Relaxed structures from a DFT study of these cases:
- solid Er(iPr-guan)3; molecular crystal, 2 formula units per primitive cell
- gaseous Er(iPr-guan)3; 2 formula units per primitive cell

They can include metastable forms, forms that only their symmetry keeps from distorting, and reference structures, such as a clean host or a free molecule. Many lattices were held, and may come from another functional.

The crystal (ErC27H60N9), relaxed in rev-vdW-DF2 with the lattice free:
{"group": "P-1", "cell": {"a": 10.49, "b": 11.192, "c": 15.96, "alpha": 90.93, "beta": 95.71, "gamma": 115.33}, "sites": [["C", "2i", 0.0319, 0.1319, 0.2015], ["C", "2i", 0.0633, 0.2481, 0.8637], ["C", "2i", 0.0883, 0.8206, 0.0218], ["C", "2i", 0.0944, 0.5125, 0.1968], ["C", "2i", 0.1262, 0.8967, 0.5033], ["C", "2i", 0.136, 0.2113, 0.3512], ["C", "2i", 0.1373, 0.3675, 0.6669], ["C", "2i", 0.1685, 0.9709, 0.0162], ["C", "2i", 0.1698, 0.1924, 0.2622], ["C", "2i", 0.171, 0.7505, 0.9868], ["C", "2i", 0.1782, 0.2875, 0.7326], ["C", "2i", 0.1957, 0.6092, 0.4929], ["C", "2i", 0.2062, 0.411, 0.9836], ["C", "2i", 0.2178, 0.1881, 0.6879], ["C", "2i", 0.242, 0.5846, 0.2474], ["C", "2i", 0.2579, 0.7359, 0.3646], ["C", "2i", 0.2582, 0.9016, 0.4675], ["C", "2i", 0.3096, 0.2824, 0.9153], ["C", "2i", 0.3571, 0.5989, 0.1912], ["C", "2i", 0.3657, 0.0463, 0.4639], ["C", "2i", 0.3687, 0.1467, 0.2297], ["C", "2i", 0.3843, 0.929, 0.7067], ["C", "2i", 0.4015, 0.6224, 0.4264], ["C", "2i", 0.4451, 0.0355, 0.8545], ["C", "2i", 0.4512, 0.9286, 0.7966], ["C", "2i", 0.4616, 0.6656, 0.8438], ["C", "2i", 0.4972, 0.3705, 0.3013], ["Er", "2i", 0.1905, 0.8802, 0.2419], ["H", "2i", 0.0103, 0.4914, 0.2382], ["H", "2i", 0.0144, 0.2119, 0.0181], ["H", "2i", 0.0296, 0.8094, 0.7952], ["H", "2i", 0.0343, 0.9703, 0.7829], ["H", "2i", 0.0346, 0.3034, 0.6305], ["H", "2i", 0.0476, 0.7945, 0.5098], ["H", "2i", 0.0556, 0.1279, 0.1361], ["H", "2i", 0.0679, 0.1148, 0.374], ["H", "2i", 0.0741, 0.9443, 0.4614], ["H", "2i", 0.0787, 0.2742, 0.3514], ["H", "2i", 0.0801, 0.5745, 0.1471], ["H", "2i", 0.0809, 0.4175, 0.167], ["H", "2i", 0.1045, 0.6332, 0.4831], ["H", "2i", 0.1095, 0.0219, 0.0414], ["H", "2i", 0.1124, 0.6421, 0.9872], ["H", "2i", 0.1141, 0.434, 0.9779], ["H", "2i", 0.1246, 0.1168, 0.6465], ["H", "2i", 0.1267, 0.4514, 0.6974], ["H", "2i", 0.155, 0.4999, 0.4914], ["H", "2i", 0.1556, 0.9501, 0.566], ["H", "2i", 0.182, 0.9956, 0.9502], ["H", "2i", 0.1917, 0.7756, 0.9214], ["H", "2i", 0.2174, 0.3755, 0.0471], ["H", "2i", 0.218, 0.4069, 0.6228], ["H", "2i", 0.2324, 0.2575, 0.3969], ["H", "2i", 0.2375, 0.2907, 0.2405], ["H", "2i", 0.2469, 0.5213, 0.2989], ["H", "2i", 0.2524, 0.6494, 0.5567], ["H", "2i", 0.2528, 0.1316, 0.7329], ["H", "2i", 0.2721, 0.3577, 0.7745], ["H", "2i", 0.2722, 0.9113, 0.7062], ["H", "2i", 0.2741, 0.009, 0.0534], ["H", "2i", 0.2742, 0.781, 0.0258], ["H", "2i", 0.2854, 0.2034, 0.8664], ["H", "2i", 0.3026, 0.504, 0.9791], ["H", "2i", 0.3034, 0.2384, 0.6482], ["H", "2i", 0.3085, 0.854, 0.5109], ["H", "2i", 0.3194, 0.0978, 0.4215], ["H", "2i", 0.3312, 0.2464, 0.977], ["H", "2i", 0.3348, 0.022, 0.8545], ["H", "2i", 0.3453, 0.631, 0.8277], ["H", "2i", 0.3463, 0.5009, 0.1688], ["H", "2i", 0.3479, 0.6528, 0.1353], ["H", "2i", 0.3636, 0.5134, 0.4188], ["H", "2i", 0.3855, 0.8319, 0.8206], ["H", "2i", 0.3876, 0.8508, 0.6653], ["H", "2i", 0.3892, 0.596, 0.6754], ["H", "2i", 0.3955, 0.0977, 0.5273], ["H", "2i", 0.4077, 0.3689, 0.9033], ["H", "2i", 0.4341, 0.3184, 0.3513], ["H", "2i", 0.4428, 0.0254, 0.6801], ["H", "2i", 0.4626, 0.0522, 0.4396], ["H", "2i", 0.4643, 0.6545, 0.2252], ["H", "2i", 0.4645, 0.6679, 0.3749], ["H", "2i", 0.4723, 0.6578, 0.4868], ["H", "2i", 0.479, 0.5796, 0.8653], ["H", "2i", 0.4794, 0.4594, 0.2889], ["H", "2i", 0.4876, 0.032, 0.9199], ["H", "2i", 0.4917, 0.8658, 0.1675], ["H", "2i", 0.4989, 0.7412, 0.8967], ["N", "2i", 0.0598, 0.2175, 0.7813], ["N", "2i", 0.065, 0.7889, 0.1092], ["N", "2i", 0.1905, 0.3155, 0.9165], ["N", "2i", 0.2214, 0.8336, 0.3835], ["N", "2i", 0.243, 0.1068, 0.2603], ["N", "2i", 0.2645, 0.715, 0.2821], ["N", "2i", 0.2858, 0.6603, 0.4266], ["N", "2i", 0.4008, 0.0496, 0.2024], ["N", "2i", 0.4589, 0.2814, 0.2266]]}

A free molecule (27 C, 1 Er, 60 H and 9 N atoms), relaxed in rev-vdW-DF2:
97
pbc="F F F"
H -2.112 -1.622 -3.929
H -2.646 -0.423 -5.149
H -3.853 -1.297 -4.161
H -3.576 1.983 -2.411
H -4.795 0.895 -3.145
H -3.633 1.771 -4.184
H 2.179 3.562 2.257
H 2.8 4.923 1.271
H 3.938 3.77 2.029
H 3.731 2.533 -1.481
H 3.84 4.252 -1.007
H 4.931 3.051 -0.256
H -2.022 -2.641 3.386
H -0.967 -3.302 4.674
H -1.661 -4.39 3.437
H 0.676 -5.143 2.604
H 1.369 -4.106 3.886
H 1.8 -3.814 2.178
H 0.365 2.199 -3.302
H 1.507 1.457 -4.458
H 1.711 1.196 -2.695
H 0.264 -2.068 -4.061
H 1.684 -1.366 -3.249
H 1.379 -1.007 -4.969
H -3.943 2.301 -0.039
H -3.332 1.471 1.413
H -5.025 1.238 0.905
H -3.441 -2.004 -0.126
H -4.671 -1.257 0.931
H -2.93 -1.119 1.336
H 2.836 -1.601 1.007
H 4.584 -1.288 1.263
H 3.362 -0.305 2.116
H 4.029 0.221 -2.134
H 5.037 -0.911 -1.187
H 3.338 -1.312 -1.55
H -0.166 3.601 -1.697
H -1.296 4.679 -0.832
H -1.57 2.907 -0.841
H -0.207 3.721 2.636
H -1.626 3.077 1.775
H -1.248 4.818 1.684
H -1.869 -3.472 -0.571
H -0.947 -4.537 -1.668
H -0.826 -2.755 -1.83
H 1.766 -3.086 -1.618
H 2.429 -3.862 -0.16
H 1.537 -4.836 -1.363
H 1.749 -0.019 3.58
H 0.824 0.946 4.764
H 0.779 1.372 3.022
H -2.573 -0.313 3.758
H -1.83 1.216 3.23
H -1.679 0.698 4.929
H -0.685 0.248 -4.35
H -4.256 0.065 -1.157
H 4.292 0.985 0.252
H 0.842 4.309 0.422
H 0.084 -4.367 0.609
H -0.276 -1.24 4.224
N -2.788 0.177 -3.107
N 2.896 2.987 0.38
N -0.109 -3.164 2.727
N -0.561 -0.182 -2.28
N -2.191 0.357 -0.787
N 2.228 0.744 -0.162
N 0.63 2.204 0.537
N 0.339 -2.266 0.544
N -0.447 -0.856 2.147
C -2.846 -0.835 -4.14
C -3.749 1.252 -3.211
C 2.95 3.857 1.535
C 3.902 3.21 -0.635
C -1.239 -3.379 3.603
C 0.982 -4.106 2.848
C 0.972 1.303 -3.506
C 0.896 -1.168 -3.992
C -3.994 1.365 0.538
C -3.659 -1.133 0.51
C 3.592 -0.815 1.168
C 4.024 -0.489 -1.293
C -0.8 3.695 -0.802
C -0.805 3.81 1.716
C -0.916 -3.586 -1.111
C 1.576 -3.859 -0.856
C 0.811 0.536 3.74
C -1.697 0.342 3.887
C 0.078 0.056 -3.574
C -3.559 0.164 -0.305
C 3.571 0.186 0.004
C 0.046 3.544 0.471
C 0.262 -3.564 -0.128
C -0.398 -0.386 3.532
C -1.853 0.117 -2.066
C 1.925 1.986 0.253
C -0.072 -2.103 1.813
Er 0 0 0
